Relaxed surfaces of CsPO3 (P-421c)

Miller indices refer to the conventional cell with roughly a = 8.0 Å, c = 11.4 Å. A slab's termination, or an adsorbate's site, needn't be the most stable one. Unless it was free, the lattice is the bulk crystal's, which may come from another functional.

A (101) slab (16 Cs, 48 O and 16 P atoms), relaxed in r2SCAN:
80
Lattice="8.067 0 0 0 13.9912 0 0 0 28.1743" pbc="T T F"
O 1.593 1.414 8.285
O 6.644 13.427 8.397
O 2.334 6.438 8.526
O 2.591 9.032 8.594
Cs 8.04 10.625 8.723
Cs 3.804 3.62 8.787
Cs 8.017 4.932 9.014
Cs 3.93 11.853 8.986
O 4.502 7.422 9.135
P 2.888 7.678 9.125
O 6.974 7.708 9.364
P 6.437 0.28 9.599
P 1.204 1.247 9.699
O 5.193 1.075 9.772
O 7.658 1.297 9.892
P 5.682 8.092 9.982
O 1.534 13.713 10.147
O 5.433 9.543 10.247
O 1.725 2.225 10.704
O 2.561 7.746 10.72
O 6.57 13.197 10.833
O 5.836 4.843 10.926
O 1.493 11.507 11.22
O 5.514 7.364 11.436
O 1.167 5.783 11.624
P 1.669 12.947 11.578
O 3.651 5.671 11.66
P 5.254 5.829 11.882
P 2.363 6.624 11.876
O 2.912 13.356 12.28
P 6.875 13.295 12.403
O 0.428 13.525 12.419
Cs 4.066 2.26 12.466
Cs 8.027 9.343 12.562
Cs 8.039 3.206 12.935
Cs 3.99 10.124 12.897
O 6.34 0.549 13.025
O 6.531 11.984 13.009
O 2.455 7.397 13.15
O 5.605 5.737 13.321
O 1.572 10.636 14.853
O 6.488 8.977 15.024
O 2.306 1.833 15.15
O 2.497 4.389 15.165
Cs 4.006 13.167 15.239
Cs 8.023 6.249 15.277
Cs 3.994 7.03 15.612
Cs 0.032 0.122 15.708
O 4.461 2.848 15.755
P 2.841 3.078 15.771
O 6.945 3.017 15.894
P 6.396 9.749 16.298
P 1.22 10.544 16.293
O 7.684 10.702 16.514
P 5.702 3.426 16.597
O 5.201 10.59 16.551
O 1.48 9.009 16.738
O 5.527 4.866 16.955
O 1.802 11.53 17.249
O 2.537 3.176 17.341
O 5.759 0.157 17.47
O 6.595 8.627 17.454
O 1.4 6.83 17.928
O 5.567 2.66 18.028
P 1.649 8.281 18.192
O 3.624 1.085 18.283
O 1.16 1.306 18.402
P 5.238 1.135 18.475
P 2.403 2.101 18.576
O 2.941 8.665 18.81
P 6.922 8.695 19.05
O 0.468 8.951 19.039
Cs 7.963 4.52 19.188
Cs 3.983 11.441 19.16
Cs 7.837 12.753 19.387
Cs 4.006 5.748 19.452
O 6.625 7.341 19.58
O 6.368 9.935 19.648
O 2.61 2.946 19.778
O 5.627 0.967 19.889

A (001) slab (8 Cs, 24 O and 8 P atoms), relaxed in r2SCAN with the first 8 atoms held:
40
Lattice="8.067 0 0 0 8.067 0 0 0 27.8021" pbc="T T F"
O 5.847 2.527 12.75
O 2.22 5.54 12.75
Cs 0 0 12.985
Cs 4.033 0 13.906
Cs 0 4.033 13.896
Cs 4.033 4.033 14.817
O 1.814 1.507 15.052
O 6.253 6.56 15.052
Cs 4.033 0 8.403
Cs 0 0 9.365
O 2.451 2.134 9.353
O 5.616 5.933 9.353
O 5.626 3.701 10.457
O 2.441 4.366 10.457
O 5.639 1.222 10.552
O 2.428 6.845 10.552
P 2.353 2.765 10.697
P 5.714 5.302 10.697
P 5.295 2.422 11.368
P 2.772 5.645 11.368
O 1.208 2.409 11.574
O 3.69 2.513 11.583
O 4.376 5.554 11.583
O 6.859 5.658 11.574
O 7.724 1.52 16.219
O 5.242 1.624 16.228
O 2.825 6.443 16.228
O 0.343 6.547 16.219
P 1.261 1.611 16.434
P 6.806 6.456 16.434
P 6.387 1.268 17.105
P 1.68 6.799 17.105
O 1.593 0.332 17.345
O 1.605 2.811 17.251
O 6.462 5.256 17.251
O 6.474 7.735 17.345
O 6.485 1.899 18.449
Cs 4.033 4.033 18.437
O 1.582 6.168 18.449
Cs 0 4.033 19.399

A (100) slab (16 Cs, 48 O and 16 P atoms), relaxed in r2SCAN with the first 50 atoms held:
80
Lattice="8.067 0 0 0 11.4314 0 0 0 34.2007" pbc="T T F"
O 2.86 6.175 12.607
O 0.372 6.307 12.58
O 6.253 7.422 12.557
P 6.831 6.057 12.704
O 1.507 4.009 12.864
O 5.54 1.707 13.27
P 2.797 11.09 13.43
O 6.894 10.972 13.527
O 2.22 9.725 13.577
O 4.405 10.84 13.553
P 5.687 0.341 13.847
O 6.51 5.256 13.91
O 2.503 0.592 14.712
Cs 0 2.862 15.084
Cs 4.033 3.774 15.084
Cs 4.033 7.657 15.084
Cs 0 8.578 15.084
O 5.564 0.592 15.455
P 2.38 0.341 16.32
O 1.557 5.256 16.257
O 5.847 9.725 16.59
O 3.662 10.84 16.614
O 1.173 10.972 16.64
P 5.27 11.09 16.738
O 2.527 1.707 16.897
O 6.56 4.009 17.304
P 1.236 6.057 17.463
O 5.207 6.175 17.56
O 7.695 6.307 17.587
O 1.814 7.422 17.611
O 5.59 0.459 17.944
P 6.413 5.374 17.881
O 1.53 5.124 18.745
Cs 0 1.942 19.117
Cs 4.033 2.853 19.117
Cs 4.033 8.569 19.117
Cs 0 9.49 19.117
O 6.537 5.124 19.489
O 2.477 0.459 20.29
P 1.654 5.374 20.353
O 0.372 6.307 20.647
O 6.253 7.422 20.624
O 2.86 6.175 20.674
P 6.831 6.057 20.771
O 1.507 4.009 20.931
O 5.54 1.707 21.337
P 2.797 11.09 21.497
O 2.22 9.725 21.644
O 4.405 10.84 21.62
O 6.894 10.972 21.594
O 1.5 5.451 8.196
Cs 3.743 3.766 8.357
O 6.65 3.998 9.245
P 1.165 6.179 9.436
O 5.161 6.068 9.536
O 7.626 6.37 9.584
O 1.712 7.531 9.726
P 6.42 5.341 9.843
O 1.509 5.15 10.663
Cs 4.083 8.424 10.966
Cs 7.923 2.165 11.301
Cs 0.17 9.395 11.337
O 6.544 5.101 11.448
O 2.447 0.42 12.207
P 1.663 5.367 12.272
P 5.697 0.349 21.929
O 6.48 5.295 21.994
O 2.511 0.614 22.753
Cs 3.89 3.551 22.899
Cs 4.203 7.752 22.863
Cs 0.05 8.723 23.235
O 5.543 0.565 23.538
P 2.386 0.374 24.358
O 5.745 9.617 24.475
O 3.592 10.777 24.616
O 1.128 11.079 24.665
P 5.198 10.968 24.765
O 2.616 1.718 24.956
Cs 7.776 1.95 25.844
O 5.534 0.265 26.004
